Relaxed crystal structures

MnPdAu (I4mm), relaxed in PBE:
{"group": "I4mm", "cell": {"a": 3.34, "c": 8.623}, "sites": [["Mn", "2a", 0, 0, 0], ["Au", "2a", 0, 0, 0.3345], ["Pd", "2a", 0, 0, 0.6564]]}

PdPtAu (Cmcm), relaxed in r2SCAN:
{"group": "Cmcm", "cell": {"a": 3.917, "b": 12.168, "c": 3.992}, "sites": [["Pt", "4c", 0, 0.2502, 0.25], ["Au", "4c", 0, 0.9168, 0.25], ["Pd", "4c", 0, 0.5854, 0.25]]}

PdPtAu (Pmma), relaxed in r2SCAN:
{"group": "Pmma", "cell": {"a": 3.961, "b": 3.974, "c": 12.1}, "sites": [["Au", "2e", 0.25, 0, 0.0843], ["Pd", "2f", 0.25, 0.5, 0.9154], ["Au", "2f", 0.25, 0.5, 0.252], ["Pd", "2e", 0.25, 0, 0.7446], ["Pt", "2e", 0.25, 0, 0.4206], ["Pt", "2f", 0.25, 0.5, 0.5805]]}

TlAuTe (P63/mmc), no spin, relaxed in r2SCAN:
{"group": "P6_3/mmc", "cell": {"a": 4.7, "c": 9.521}, "sites": [["Tl", "2a", 0, 0, 0], ["Au", "2c", "1/3", "2/3", 0.25], ["Te", "2d", "1/3", "2/3", 0.75]]}

PdPtAu (P4mm), relaxed in PBE:
{"group": "P4mm", "cell": {"a": 2.838, "c": 24.202}, "sites": [["Pt", "1a", 0, 0, 0], ["Pt", "1b", 0.5, 0.5, 0.0805], ["Pt", "1a", 0, 0, 0.1605], ["Pt", "1b", 0.5, 0.5, 0.2405], ["Pd", "1a", 0, 0, 0.3208], ["Au", "1b", 0.5, 0.5, 0.4058], ["Pd", "1a", 0, 0, 0.4903], ["Au", "1b", 0.5, 0.5, 0.5749], ["Pd", "1a", 0, 0, 0.6596], ["Au", "1b", 0.5, 0.5, 0.7443], ["Pd", "1a", 0, 0, 0.829], ["Au", "1b", 0.5, 0.5, 0.9134]]}

PdPtAu (P4/nmm), relaxed in r2SCAN:
{"group": "P4/nmm", "origin": 2, "cell": {"a": 2.823, "c": 23.89}, "sites": [["Au", "2c", 0.25, 0.25, 0.0454], ["Pd", "2c", 0.25, 0.25, 0.8703], ["Au", "2c", 0.25, 0.25, 0.2143], ["Pd", "2c", 0.25, 0.25, 0.7008], ["Pt", "2c", 0.25, 0.25, 0.3798], ["Pt", "2c", 0.25, 0.25, 0.5399]]}
